Relaxed structures from a DFT study of Mg on Ga's site next to a vacancy of O in Ga2O3 (C2/m)

They can include metastable forms and reference structures, such as a clean host or a free molecule. Learned potentials proposed many of the starting structures, and made any amorphous part.

A periodic cell (Ga67MgO101, charge +1), relaxed in HSE06:
169
Lattice="-3.3664 -4.563 -11.2802 -1.3865 -12.168 5.6401 -10.8923 6.084 -5.6401" pbc="T T T"
Ga -13.518 1.519 -15.256
O -13.129 -4.572 -13.477
O -13.115 -1.516 -13.486
O -13.068 1.517 -13.481
Ga -10.139 -3.044 -12.917
Ga -10.182 0.009 -12.947
O -9.147 -4.576 -12.638
O -9.155 -1.506 -12.641
Ga -13.452 -6.099 -12.336
Ga -13.441 -3.038 -12.339
Ga -13.45 0.017 -12.347
O -11.538 -6.081 -11.675
O -5.495 -4.551 -11.687
O -11.528 -3.043 -11.66
O -11.544 0.003 -11.672
O -7.458 -6.089 -10.971
O -13.569 -7.577 -10.93
O -13.589 -4.536 -10.889
O -13.581 -1.552 -10.896
Ga -11.715 -4.627 -10.316
Ga -11.713 -1.446 -10.315
Ga -11.711 -10.641 -10.244
Ga -11.685 -7.611 -10.24
Ga -5.585 -6.063 -10.217
Mg -5.429 -3.038 -10.188
Ga -11.693 1.54 -10.239
O -9.781 -4.578 -10.007
O -9.781 -1.486 -10.003
O -9.774 -7.565 -9.923
O -3.658 -6.065 -9.915
O -9.775 1.503 -9.914
Ga -8.804 -9.093 -9.632
Ga -8.754 -6.048 -9.63
Ga -8.756 -0.013 -9.621
O -12.027 -12.168 -9.077
O -12.048 -9.117 -9.084
O -5.917 -7.606 -9.081
O -12.043 -6.079 -9.088
O -5.98 -4.601 -9.073
Ga -9.656 -3.033 -9.086
O -5.988 -1.475 -9.073
O -12.042 0.008 -9.09
O -12.031 3.042 -9.078
O -11.695 -3.035 -9.043
O -8.322 -12.049 -7.94
O -8.352 -9.086 -7.857
O -8.378 -6.054 -7.84
O -8.437 -3.032 -7.776
O -8.374 -0.006 -7.828
Ga -5.471 -13.691 -7.27
Ga -5.455 -10.636 -7.291
Ga -11.597 -9.115 -7.307
Ga -5.456 -7.596 -7.305
Ga -11.605 -6.078 -7.307
Ga -5.471 -4.563 -7.33
Ga -5.47 -1.514 -7.335
Ga -11.594 0.01 -7.311
Ga -11.588 3.047 -7.299
Ga -11.656 -3.033 -7.156
O -4.48 -12.169 -6.996
O -10.596 -10.631 -7.028
O -4.465 -9.117 -7.002
O -10.614 -7.592 -7.013
O -4.464 -6.077 -7.005
O -10.611 -4.543 -7.025
O -4.468 -3.037 -7.045
O -10.605 -1.527 -7.024
O -10.605 1.522 -7.005
O -10.609 4.572 -6.998
Ga -8.632 -13.516 -6.862
Ga -8.689 -10.58 -6.689
Ga -8.697 -7.58 -6.696
Ga -2.548 -3.04 -6.711
Ga -8.694 1.529 -6.685
Ga -8.679 -4.573 -6.617
Ga -8.673 -1.495 -6.611
O -6.89 -13.694 -6.043
O -6.804 -10.635 -6.005
O -12.929 -9.128 -6.002
O -6.805 -7.591 -6.01
O -12.936 -6.066 -5.991
O -6.797 -4.559 -5.999
O -6.788 -1.522 -5.99
O -6.8 1.511 -5.992
O -8.852 -12.156 -5.33
O -8.859 -9.109 -5.283
O -8.86 -6.073 -5.269
O -2.698 -4.571 -5.287
O -2.699 -1.53 -5.304
O -8.849 3.036 -5.267
O -8.853 -3.038 -5.228
O -8.852 -0.004 -5.25
Ga -6.977 -12.184 -4.578
Ga -6.968 -9.128 -4.6
Ga -13.096 -7.606 -4.594
Ga -6.95 -6.092 -4.594
Ga -6.954 -3.054 -4.579
Ga -6.95 0.001 -4.578
Ga -6.963 3.038 -4.591
O -4.919 -15.201 -4.253
O -5.045 -12.186 -4.272
O -5.056 -9.138 -4.267
O -11.188 -7.603 -4.265
O -5.037 -6.107 -4.273
O -11.203 -4.562 -4.273
O -5.045 -3.081 -4.301
O -11.201 -1.53 -4.276
O -11.187 1.523 -4.268
O -5.03 -0.012 -4.242
Ga -4.067 -1.562 -4.063
Ga -3.997 -13.679 -3.969
Ga -4.077 -10.66 -3.976
Ga -10.202 -9.129 -3.98
Ga -4.062 -7.625 -3.983
Ga -10.208 -6.082 -3.974
Ga -4.043 -4.59 -3.997
Ga -10.212 -3.047 -3.959
Ga -10.218 -0.004 -3.973
Ga -10.21 3.051 -3.985
O -7.315 -10.644 -3.438
O -7.305 -7.61 -3.444
O -7.288 -4.579 -3.432
O -7.266 -1.522 -3.424
O -7.253 1.52 -3.409
O -3.561 -1.638 -2.299
O -3.551 -13.67 -2.195
O -3.575 -10.638 -2.205
O -9.743 -9.123 -2.203
O -3.555 -7.649 -2.219
O -9.741 -6.08 -2.205
O -3.581 -4.607 -2.223
O -9.747 -3.049 -2.199
O -3.667 1.524 -2.138
Ga -6.853 -10.662 -1.664
Ga -6.851 -7.615 -1.674
Ga -6.825 -4.584 -1.661
Ga -6.8 -1.533 -1.657
O -5.846 -12.17 -1.365
O -5.865 -9.137 -1.37
O -5.835 -6.11 -1.387
O -12.001 -4.561 -1.359
O -5.829 -3.064 -1.383
Ga -3.871 -0.169 -1.223
Ga -3.917 -6.115 -1.067
Ga -3.92 -3.109 -1.054
Ga -3.931 -12.168 -1.048
Ga -3.972 -9.138 -1.04
Ga -10.073 -7.603 -1.047
Ga -10.074 -4.566 -1.04
O -8.176 -7.618 -0.365
O -2.039 -6.099 -0.367
O -8.174 -4.557 -0.372
O -2.043 -3.05 -0.369
O -2.098 -9.131 -0.306
O -4.102 -7.602 0.339
O -4.114 -10.651 0.382
O -10.21 -6.098 0.351
O -4.09 -4.576 0.354
Ga -2.203 -4.558 1.042
Ga -2.232 -10.659 1.086
Ga -2.231 -7.596 1.085
O -6.441 -6.039 1.334
O -6.424 -9.117 1.391
Ga -5.473 -7.561 1.582
Ga -5.455 -10.646 1.672
O -2.574 -12.176 2.224
O -2.579 -9.128 2.234
O -2.537 -6.072 2.21
Ga -2.098 -12.166 4.001

A periodic cell (Ga67MgO101, charge -1), relaxed in HSE06:
169
Lattice="-3.3664 -4.563 -11.2802 -1.3865 -12.168 5.6401 -10.8923 6.084 -5.6401" pbc="T T T"
Ga -13.565 -1.518 -15.256
Ga -13.562 1.525 -15.26
O -13.097 -4.567 -13.488
O -13.107 -1.521 -13.483
O -13.107 1.521 -13.487
Ga -10.203 -2.998 -12.937
Ga -10.197 0.104 -12.933
O -9.221 -4.535 -12.663
O -9.234 -1.46 -12.651
Ga -13.441 -6.089 -12.331
Ga -13.432 -3.047 -12.323
Ga -13.432 0.005 -12.322
O -11.552 -6.087 -11.66
O -5.413 -4.559 -11.647
O -11.551 -3.032 -11.645
O -11.548 0.014 -11.642
O -13.612 -7.607 -10.932
O -7.462 -6.082 -10.919
O -13.6 -4.569 -10.918
O -7.469 -3.037 -10.914
O -13.601 -1.522 -10.912
Ga -11.718 -10.631 -10.217
Ga -11.719 -7.607 -10.243
Ga -5.575 -6.082 -10.227
Ga -11.714 -4.582 -10.219
Ga -5.572 -3.035 -10.239
Ga -11.712 -1.53 -10.228
Ga -11.702 1.526 -10.246
O -9.801 -7.609 -9.9
O -3.656 -6.081 -9.916
O -9.801 -4.566 -9.943
O -9.799 -1.53 -9.909
O -9.796 1.51 -9.896
Ga -8.81 -9.136 -9.616
Ga -8.812 -6.083 -9.617
Ga -8.816 -3.054 -9.618
Ga -8.811 -0.011 -9.618
O -12.048 -12.151 -9.069
O -12.048 -9.115 -9.084
O -5.888 -7.604 -9.062
O -12.048 -6.098 -9.084
O -5.897 -4.555 -9.078
O -12.044 -3.061 -9.071
O -5.906 -1.515 -9.077
O -12.043 -0.008 -9.076
O -12.035 3.041 -9.07
O -8.349 -9.154 -7.871
O -8.35 -6.061 -7.873
O -8.379 -12.151 -7.838
O -8.378 -3.063 -7.841
O -8.367 -0.02 -7.839
Ga -5.456 -10.651 -7.297
Ga -11.534 -8.867 -7.293
Ga -5.422 -7.606 -7.281
Ga -11.533 -6.345 -7.293
Ga -5.45 -4.56 -7.298
Ga -11.584 -3.148 -7.295
Ga -5.445 -1.52 -7.301
Ga -11.588 -0.047 -7.301
Ga -11.587 3.019 -7.296
O -4.464 -12.174 -7.018
O -10.634 -10.513 -7.011
O -4.446 -9.141 -7.017
O -4.446 -6.073 -7.016
O -10.634 -4.698 -7.013
O -4.456 -3.04 -7.013
O -10.62 -1.584 -7.01
O -10.611 1.489 -7.002
O -10.603 4.549 -7.014
Ga -8.705 -13.666 -6.681
Ga -8.712 -10.6 -6.693
Mg -8.55 -7.607 -6.65
Ga -8.71 -4.613 -6.696
Ga -2.533 -3.043 -6.686
Ga -8.701 -1.547 -6.684
Ga -8.694 1.509 -6.686
O -6.801 -13.687 -6.008
O -6.791 -10.655 -6.001
O -12.943 -9.123 -5.993
O -12.944 -6.09 -5.993
O -6.789 -4.556 -6.005
O -6.799 -1.524 -6.011
O -6.802 1.517 -6.007
O -6.683 -7.606 -5.933
O -8.857 -12.168 -5.274
O -8.833 -9.16 -5.253
O -8.832 -6.052 -5.256
O -2.709 -4.564 -5.272
O -8.855 -3.044 -5.279
O -2.722 -1.521 -5.273
O -8.854 -0.005 -5.274
O -8.853 3.04 -5.271
Ga -6.96 -12.157 -4.601
Ga -6.949 -9.118 -4.591
Ga -13.099 -7.611 -4.609
Ga -6.948 -6.089 -4.593
Ga -6.959 -3.049 -4.606
Ga -6.962 0.003 -4.596
Ga -6.963 3.055 -4.586
O -11.15 -7.61 -4.356
O -5.043 -15.207 -4.274
O -5.04 -12.17 -4.272
O -11.185 -4.563 -4.26
O -5.043 -3.038 -4.266
O -11.183 -1.521 -4.269
O -5.049 0.007 -4.268
O -11.183 1.522 -4.269
O -5.03 -9.133 -4.248
O -5.03 -6.074 -4.246
Ga -4.051 -13.689 -3.983
Ga -4.047 -10.653 -3.975
Ga -10.181 -9.139 -3.99
Ga -4.056 -7.604 -3.976
Ga -10.181 -6.081 -3.994
Ga -4.048 -4.554 -3.975
Ga -10.195 -3.044 -3.985
Ga -4.061 -1.515 -3.981
Ga -10.199 0 -3.978
O -7.282 -10.648 -3.427
O -7.298 -7.603 -3.415
O -7.28 -4.557 -3.433
O -7.29 -1.52 -3.442
O -7.295 1.531 -3.435
O -3.603 -13.689 -2.208
O -3.605 -10.646 -2.198
O -9.76 -9.135 -2.203
O -3.598 -7.603 -2.198
O -9.756 -6.094 -2.209
O -3.592 -4.552 -2.198
O -9.741 -3.046 -2.211
O -3.605 -1.51 -2.204
O -3.614 1.538 -2.2
Ga -6.83 -10.647 -1.653
Ga -6.83 -4.553 -1.66
Ga -6.835 -1.502 -1.666
Ga -6.836 -7.599 -1.647
O -5.844 -12.168 -1.363
O -5.85 -9.122 -1.355
O -5.844 -6.076 -1.368
O -11.994 -4.57 -1.369
O -5.848 -3.027 -1.365
Ga -10.077 -4.568 -1.054
Ga -3.92 -12.169 -1.043
Ga -3.933 -9.127 -1.042
Ga -10.076 -7.61 -1.044
Ga -3.93 -6.079 -1.044
Ga -3.933 -3.033 -1.04
Ga -3.941 0.011 -1.044
O -2.042 -9.142 -0.362
O -8.191 -7.609 -0.362
O -2.042 -6.093 -0.363
O -8.188 -4.563 -0.381
O -2.041 -3.041 -0.359
O -4.103 -10.644 0.371
O -4.095 -7.607 0.371
O -10.241 -6.084 0.361
O -4.093 -4.561 0.364
Ga -2.199 -10.665 1.032
Ga -2.204 -7.614 1.044
Ga -2.208 -4.563 1.054
O -6.436 -6.089 1.341
O -6.436 -9.121 1.372
Ga -5.446 -10.64 1.662
Ga -5.447 -7.599 1.663
O -2.533 -12.181 2.208
O -2.543 -9.135 2.202
O -2.531 -6.09 2.203
Ga -2.084 -12.179 3.981
Ga -2.087 -9.132 3.977

A periodic cell (Ga67MgO101, charge +1), relaxed in DD-r2SCAN (26.5% exact exchange):
169
Lattice="-3.3153 -4.5262 -11.2031 -1.3831 -12.0698 5.6015 -10.7797 6.0349 -5.6015" pbc="T T T"
Ga -13.415 -1.498 -15.155
Ga -13.36 1.508 -15.147
O -12.972 -4.532 -13.38
O -12.958 -1.501 -13.389
O -12.913 1.507 -13.385
Ga -10.068 0.011 -12.853
Ga -10.027 -3.017 -12.825
O -9.037 -4.537 -12.551
O -9.045 -1.492 -12.553
Ga -13.299 0.018 -12.257
Ga -13.3 -6.047 -12.246
Ga -13.29 -3.011 -12.249
O -11.406 -6.03 -11.587
O -5.42 -4.515 -11.599
O -11.396 -3.016 -11.572
O -11.412 0.005 -11.583
O -13.424 -7.514 -10.853
O -7.369 -6.043 -10.898
O -13.443 -4.496 -10.813
O -13.436 -1.537 -10.82
Ga -11.584 -10.553 -10.169
Ga -11.556 -7.546 -10.166
Ga -11.585 -4.586 -10.24
Ga -11.583 -1.434 -10.239
Ga -11.564 1.528 -10.166
Ga -5.514 -6.014 -10.147
Mg -5.372 -3.012 -10.112
O -9.668 -4.541 -9.932
O -9.667 -1.47 -9.928
O -9.664 -7.502 -9.849
O -3.608 -6.015 -9.841
O -9.665 1.492 -9.839
Ga -8.697 -9.018 -9.561
Ga -8.644 -5.999 -9.559
Ga -8.645 -0.01 -9.55
O -11.904 -12.068 -9.01
O -11.925 -9.041 -9.017
O -5.854 -7.543 -9.015
O -11.917 -6.026 -9.021
O -5.919 -4.567 -9.005
O -11.572 -3.008 -8.978
Ga -9.541 -3.007 -9.02
O -5.927 -1.457 -9.006
O -11.916 0.007 -9.022
O -11.907 3.018 -9.011
O -8.222 -11.95 -7.881
O -8.25 -9.011 -7.8
O -8.277 -6.004 -7.781
O -8.273 -0.003 -7.769
O -8.331 -3.006 -7.718
Ga -11.479 -9.039 -7.253
Ga -5.397 -7.532 -7.252
Ga -11.485 -6.027 -7.251
Ga -5.41 -4.524 -7.275
Ga -5.41 -1.5 -7.28
Ga -11.473 0.011 -7.257
Ga -5.407 -13.579 -7.215
Ga -5.393 -10.548 -7.238
Ga -11.469 3.023 -7.246
Ga -11.54 -3.006 -7.107
O -10.481 -10.543 -6.979
O -4.408 -9.04 -6.952
O -10.498 -7.529 -6.962
O -4.407 -6.026 -6.956
O -10.495 -4.502 -6.976
O -4.41 -3.011 -6.995
O -10.488 -1.515 -6.976
O -10.488 1.512 -6.954
O -4.421 -12.068 -6.946
O -10.493 4.536 -6.948
Ga -8.538 -13.406 -6.809
Ga -2.509 -3.013 -6.66
Ga -8.592 -10.493 -6.64
Ga -8.601 -7.518 -6.643
Ga -8.583 -4.535 -6.568
Ga -8.576 -1.481 -6.561
Ga -8.596 1.518 -6.633
O -6.811 -13.579 -5.993
O -6.725 -10.547 -5.957
O -12.793 -9.052 -5.953
O -6.726 -7.528 -5.961
O -12.799 -6.015 -5.941
O -6.719 -4.521 -5.949
O -6.709 -1.507 -5.94
O -6.721 1.501 -5.943
O -8.76 -12.051 -5.296
O -2.665 -1.516 -5.266
O -8.767 -9.032 -5.247
O -8.769 -6.023 -5.232
O -2.664 -4.532 -5.249
O -8.761 -3.011 -5.192
O -8.76 -0.001 -5.212
O -8.757 3.014 -5.23
Ga -6.895 -9.051 -4.565
Ga -12.965 -7.542 -4.558
Ga -6.877 -6.04 -4.559
Ga -6.889 3.016 -4.556
Ga -6.902 -12.083 -4.547
Ga -6.882 -3.027 -4.543
Ga -6.877 0.003 -4.542
O -4.991 -3.055 -4.264
O -4.87 -15.077 -4.218
O -4.991 -12.086 -4.236
O -5.002 -9.062 -4.231
O -11.076 -7.54 -4.227
O -4.984 -6.055 -4.236
O -11.09 -4.524 -4.236
O -11.088 -1.516 -4.239
O -4.976 -0.009 -4.206
O -11.074 1.513 -4.231
Ga -4.012 -7.561 -3.951
Ga -3.992 -4.551 -3.965
Ga -4.016 -1.548 -4.03
Ga -3.948 -13.567 -3.937
Ga -4.026 -10.572 -3.944
Ga -10.092 -9.053 -3.948
Ga -10.097 -6.032 -3.94
Ga -10.102 -3.021 -3.926
Ga -10.108 -0.002 -3.941
O -7.248 -10.556 -3.411
O -7.238 -7.546 -3.416
O -7.221 -4.54 -3.403
O -7.198 -1.507 -3.395
O -7.186 1.51 -3.381
O -3.515 -1.623 -2.28
O -3.504 -13.557 -2.176
O -3.526 -10.549 -2.187
O -9.638 -9.047 -2.183
O -3.506 -7.587 -2.2
O -9.635 -6.029 -2.184
O -3.533 -4.568 -2.204
O -9.641 -3.022 -2.179
O -3.621 1.514 -2.119
Ga -6.789 -10.574 -1.65
Ga -6.787 -7.552 -1.658
Ga -6.762 -4.546 -1.645
Ga -6.737 -1.519 -1.641
O -5.785 -12.07 -1.356
O -5.803 -9.062 -1.36
O -5.773 -6.06 -1.377
O -5.768 -3.038 -1.372
O -11.879 -4.522 -1.348
Ga -3.831 -0.166 -1.209
Ga -3.875 -6.063 -1.055
Ga -3.889 -12.068 -1.035
Ga -3.929 -9.063 -1.026
Ga -9.973 -7.54 -1.034
Ga -9.972 -4.527 -1.027
Ga -3.878 -3.082 -1.043
O -8.094 -7.554 -0.354
O -2.014 -6.05 -0.357
O -8.092 -4.518 -0.361
O -2.018 -3.024 -0.359
O -2.074 -9.056 -0.295
O -4.065 -7.539 0.338
O -4.077 -10.564 0.38
O -10.116 -6.046 0.351
O -4.053 -4.54 0.352
Ga -2.183 -4.52 1.038
Ga -2.212 -10.572 1.084
Ga -2.213 -7.534 1.082
O -6.384 -5.987 1.332
O -6.366 -9.041 1.388
Ga -5.419 -7.498 1.576
Ga -5.4 -10.558 1.667
O -2.56 -12.076 2.215
O -2.566 -9.053 2.226
O -2.523 -6.022 2.2
Ga -2.086 -12.065 3.979

A periodic cell (Ga67MgO101, charge -1), relaxed in DD-r2SCAN (26.5% exact exchange):
169
Lattice="-3.3153 -4.5262 -11.2031 -1.3831 -12.0698 5.6015 -10.7797 6.0349 -5.6015" pbc="T T T"
Ga -13.403 1.512 -15.156
O -12.942 -4.53 -13.396
O -12.952 -1.51 -13.392
O -12.952 1.506 -13.396
Ga -10.089 -2.973 -12.849
Ga -10.083 0.104 -12.846
O -9.11 -4.498 -12.579
O -9.123 -1.448 -12.567
Ga -13.291 -6.039 -12.246
Ga -13.283 -3.023 -12.239
Ga -13.283 0.003 -12.239
O -11.419 -6.038 -11.575
O -5.338 -4.522 -11.565
O -11.419 -3.009 -11.562
O -11.416 0.011 -11.56
O -13.466 -7.546 -10.86
O -7.374 -6.032 -10.849
O -13.455 -4.532 -10.848
O -7.381 -3.012 -10.844
O -13.457 -1.51 -10.842
Ga -11.591 -7.546 -10.172
Ga -5.505 -6.033 -10.159
Ga -5.503 -3.01 -10.17
Ga -11.584 -1.518 -10.159
Ga -11.575 1.513 -10.177
Ga -11.591 -10.545 -10.147
Ga -11.587 -4.545 -10.149
O -9.692 -4.529 -9.872
O -9.693 -7.548 -9.831
O -3.605 -6.032 -9.848
O -9.69 -1.518 -9.839
O -9.688 1.498 -9.826
Ga -8.704 -9.062 -9.552
Ga -8.705 -6.034 -9.553
Ga -8.71 -3.03 -9.552
Ga -8.705 -0.01 -9.552
O -11.925 -12.055 -9.007
O -11.926 -9.043 -9.019
O -5.823 -7.543 -9.003
O -11.926 -6.047 -9.019
O -5.831 -4.518 -9.017
O -11.922 -3.035 -9.01
O -5.842 -1.503 -9.015
O -11.921 -0.007 -9.015
O -11.914 3.016 -9.009
O -8.277 -12.054 -7.786
O -8.241 -9.084 -7.82
O -8.242 -6.009 -7.822
O -8.276 -3.038 -7.788
O -8.265 -0.019 -7.786
Ga -5.384 -1.508 -7.251
Ga -11.47 -0.047 -7.252
Ga -5.397 -10.565 -7.25
Ga -11.411 -8.794 -7.242
Ga -5.367 -7.545 -7.235
Ga -11.411 -6.296 -7.242
Ga -5.391 -4.524 -7.25
Ga -11.465 -3.124 -7.247
Ga -11.468 2.994 -7.248
O -4.407 -12.075 -6.973
O -10.518 -10.428 -6.967
O -4.391 -9.067 -6.972
O -4.391 -6.025 -6.972
O -10.517 -4.661 -6.969
O -4.399 -3.016 -6.968
O -10.504 -1.572 -6.966
O -10.495 1.477 -6.958
O -10.488 4.512 -6.969
Ga -8.609 -13.556 -6.636
Ga -8.614 -10.516 -6.646
Mg -8.464 -7.545 -6.608
Ga -8.611 -4.574 -6.649
Ga -2.494 -3.02 -6.642
Ga -8.605 -1.534 -6.639
Ga -8.597 1.496 -6.64
O -6.724 -13.576 -5.964
O -6.713 -10.57 -5.956
O -12.805 -9.051 -5.952
O -12.806 -6.039 -5.951
O -6.711 -4.519 -5.96
O -6.72 -1.512 -5.966
O -6.723 1.505 -5.962
O -6.609 -7.545 -5.889
O -8.766 -12.069 -5.242
O -8.743 -9.087 -5.221
O -8.743 -6.003 -5.223
O -2.676 -4.527 -5.241
O -8.764 -3.02 -5.247
O -2.687 -1.509 -5.242
O -8.763 -0.006 -5.242
O -8.762 3.015 -5.238
Ga -6.887 -12.059 -4.57
Ga -6.878 -9.044 -4.561
Ga -12.968 -7.55 -4.577
Ga -6.877 -6.041 -4.563
Ga -6.886 -3.025 -4.575
Ga -6.889 0.002 -4.565
Ga -6.89 3.029 -4.555
O -11.042 -7.549 -4.313
O -4.99 -15.084 -4.243
O -4.987 -12.072 -4.241
O -4.978 -9.06 -4.216
O -4.978 -6.024 -4.215
O -11.073 -4.526 -4.228
O -4.989 -3.013 -4.235
O -11.071 -1.51 -4.238
O -4.994 0.006 -4.237
O -11.071 1.509 -4.239
Ga -4.001 -13.579 -3.956
Ga -10.073 -9.066 -3.96
Ga -10.073 -6.032 -3.964
Ga -10.086 -3.02 -3.957
Ga -4.009 -1.503 -3.955
Ga -10.09 -0.001 -3.951
Ga -3.997 -10.567 -3.948
Ga -4.007 -7.542 -3.949
Ga -3.997 -4.517 -3.948
Ga -10.09 3.019 -3.949
O -7.215 -10.563 -3.403
O -7.231 -7.542 -3.391
O -7.213 -4.521 -3.408
O -7.223 -1.508 -3.418
O -7.227 1.518 -3.411
O -3.557 -13.579 -2.194
O -3.559 -10.56 -2.185
O -9.654 -9.061 -2.187
O -3.552 -7.542 -2.185
O -9.65 -6.045 -2.193
O -3.545 -4.515 -2.185
O -9.636 -3.021 -2.196
O -3.558 -1.498 -2.191
O -3.567 1.525 -2.186
Ga -6.772 -1.49 -1.654
Ga -6.766 -10.561 -1.642
Ga -6.772 -7.537 -1.636
Ga -6.767 -4.516 -1.648
O -5.783 -12.07 -1.357
O -5.783 -6.027 -1.361
O -11.875 -4.533 -1.363
O -5.788 -3.002 -1.359
O -5.789 -9.048 -1.349
Ga -3.877 -12.071 -1.037
Ga -3.891 -9.053 -1.035
Ga -9.976 -7.549 -1.036
Ga -3.889 -6.03 -1.037
Ga -9.977 -4.531 -1.045
Ga -3.892 -3.009 -1.034
Ga -3.899 0.011 -1.038
O -2.018 -9.067 -0.357
O -8.109 -7.548 -0.355
O -2.018 -6.044 -0.359
O -8.106 -4.526 -0.373
O -2.017 -3.017 -0.355
O -4.065 -10.559 0.364
O -4.059 -7.546 0.363
O -10.146 -6.035 0.355
O -4.056 -4.524 0.356
Ga -2.181 -10.578 1.024
Ga -2.185 -7.553 1.035
Ga -2.189 -4.527 1.045
O -6.378 -6.04 1.335
O -6.378 -9.048 1.365
Ga -5.391 -10.555 1.65
Ga -5.392 -7.538 1.651
O -2.521 -12.082 2.192
O -2.53 -9.062 2.186
O -2.517 -6.042 2.186
Ga -2.079 -9.059 3.948
Ga -2.075 -12.081 3.953

A periodic cell (Ga67MgO101, charge +1), relaxed in r2SCAN:
169
Lattice="-3.3555 -4.5596 -11.2827 -1.3864 -12.1589 5.6413 -10.8701 6.0794 -5.6413" pbc="T T T"
Ga -13.54 -1.507 -15.261
Ga -13.484 1.521 -15.252
O -13.081 -4.566 -13.476
O -13.067 -1.512 -13.485
O -13.022 1.518 -13.48
Ga -10.12 -3.039 -12.919
Ga -10.162 0.011 -12.948
O -9.123 -4.57 -12.643
O -9.131 -1.503 -12.647
Ga -13.419 -6.092 -12.334
Ga -13.409 -3.033 -12.338
Ga -13.418 0.018 -12.345
O -11.508 -6.076 -11.667
O -5.476 -4.543 -11.677
O -11.499 -3.039 -11.654
O -11.514 0.006 -11.664
O -7.441 -6.085 -10.975
O -13.542 -7.57 -10.933
O -13.561 -4.531 -10.893
O -13.554 -1.548 -10.9
Ga -11.687 -4.619 -10.311
Ga -11.684 -1.446 -10.311
Ga -11.686 -10.631 -10.24
Ga -11.658 -7.602 -10.238
Ga -5.571 -6.057 -10.216
Mg -5.428 -3.034 -10.185
Ga -11.666 1.539 -10.237
O -9.752 -4.572 -10.007
O -9.751 -1.484 -10.004
O -9.751 -7.557 -9.916
O -3.65 -6.058 -9.908
O -9.752 1.503 -9.907
Ga -8.777 -9.084 -9.626
Ga -8.724 -6.042 -9.623
Ga -8.726 -0.011 -9.615
O -12.018 -12.157 -9.074
O -12.038 -9.108 -9.082
O -5.92 -7.598 -9.079
O -12.029 -6.071 -9.086
O -5.984 -4.596 -9.071
Ga -9.621 -3.029 -9.081
O -5.992 -1.471 -9.071
O -12.028 0.007 -9.087
O -12.02 3.04 -9.076
O -11.677 -3.031 -9.045
O -8.285 -12.04 -7.936
O -8.314 -9.078 -7.854
O -8.342 -6.048 -7.834
O -8.392 -3.029 -7.776
O -8.339 -0.004 -7.823
Ga -5.461 -13.679 -7.269
Ga -5.445 -10.626 -7.291
Ga -11.577 -9.106 -7.307
Ga -5.447 -7.588 -7.305
Ga -11.583 -6.071 -7.305
Ga -5.462 -4.558 -7.33
Ga -5.461 -1.51 -7.335
Ga -11.572 0.01 -7.311
Ga -11.568 3.046 -7.3
Ga -11.638 -3.029 -7.159
O -4.465 -12.158 -6.997
O -10.571 -10.62 -7.03
O -4.451 -9.107 -7.003
O -10.588 -7.584 -7.014
O -4.45 -6.07 -7.006
O -10.584 -4.536 -7.029
O -4.454 -3.033 -7.046
O -10.577 -1.526 -7.028
O -10.579 1.523 -7.006
O -10.584 4.57 -6.999
Ga -8.612 -13.507 -6.857
Ga -8.667 -10.572 -6.688
Ga -8.676 -7.574 -6.691
Ga -2.538 -3.036 -6.707
Ga -8.673 1.529 -6.682
Ga -8.657 -4.568 -6.614
Ga -8.651 -1.493 -6.608
O -6.87 -13.684 -6.031
O -6.785 -10.626 -5.996
O -12.899 -9.119 -5.993
O -6.785 -7.584 -6
O -12.905 -6.06 -5.982
O -6.777 -4.553 -5.989
O -6.767 -1.519 -5.98
O -6.78 1.513 -5.984
O -8.835 -12.142 -5.334
O -8.842 -9.099 -5.285
O -8.843 -6.068 -5.27
O -2.692 -4.565 -5.289
O -2.694 -1.527 -5.305
O -8.835 0 -5.252
O -8.833 3.037 -5.27
O -8.836 -3.033 -5.231
Ga -6.962 -12.172 -4.576
Ga -6.953 -9.118 -4.596
Ga -13.071 -7.599 -4.59
Ga -6.935 -6.085 -4.59
Ga -6.939 -3.049 -4.574
Ga -6.936 0.003 -4.574
Ga -6.949 3.038 -4.587
O -5.036 -12.176 -4.263
O -5.045 -9.129 -4.258
O -11.167 -7.596 -4.255
O -5.027 -6.1 -4.263
O -11.181 -4.557 -4.265
O -5.034 -3.077 -4.29
O -11.179 -1.527 -4.269
O -11.165 1.525 -4.259
O -4.917 -15.188 -4.247
O -5.02 -0.01 -4.234
Ga -4.052 -1.559 -4.055
Ga -3.984 -13.669 -3.963
Ga -4.062 -10.651 -3.971
Ga -10.176 -9.12 -3.973
Ga -4.047 -7.617 -3.977
Ga -10.181 -6.076 -3.966
Ga -4.027 -4.584 -3.99
Ga -10.186 -3.043 -3.952
Ga -10.192 -0.002 -3.967
O -7.318 -10.634 -3.435
O -7.306 -7.602 -3.44
O -7.29 -4.573 -3.428
O -7.268 -1.518 -3.419
O -7.256 1.521 -3.406
O -3.535 -1.633 -2.294
O -3.526 -13.658 -2.191
O -3.546 -10.627 -2.202
O -9.707 -9.114 -2.198
O -3.527 -7.642 -2.215
O -9.703 -6.073 -2.199
O -3.553 -4.601 -2.218
O -9.709 -3.044 -2.195
O -3.641 1.525 -2.135
Ga -6.844 -10.652 -1.664
Ga -6.841 -7.607 -1.671
Ga -6.815 -4.58 -1.659
Ga -6.79 -1.53 -1.655
O -5.831 -12.158 -1.367
O -5.85 -9.129 -1.372
O -5.819 -6.104 -1.388
O -11.973 -4.556 -1.361
O -5.814 -3.06 -1.384
Ga -3.861 -0.164 -1.217
Ga -3.906 -6.108 -1.063
Ga -3.909 -3.104 -1.051
Ga -3.92 -12.157 -1.044
Ga -3.961 -9.13 -1.036
Ga -10.052 -7.595 -1.042
Ga -10.052 -4.56 -1.035
O -8.157 -7.609 -0.354
O -2.029 -6.094 -0.356
O -8.154 -4.552 -0.361
O -2.034 -3.045 -0.358
O -2.09 -9.123 -0.294
O -4.096 -7.595 0.339
O -4.108 -10.642 0.379
O -10.195 -6.09 0.351
O -4.084 -4.573 0.353
Ga -2.199 -4.552 1.047
Ga -2.228 -10.65 1.092
Ga -2.228 -7.589 1.091
O -6.431 -6.032 1.345
O -6.414 -9.108 1.4
Ga -5.458 -7.554 1.591
Ga -5.44 -10.636 1.679
O -2.586 -12.165 2.23
O -2.591 -9.12 2.24
O -2.548 -6.066 2.215
Ga -2.099 -12.154 4.005
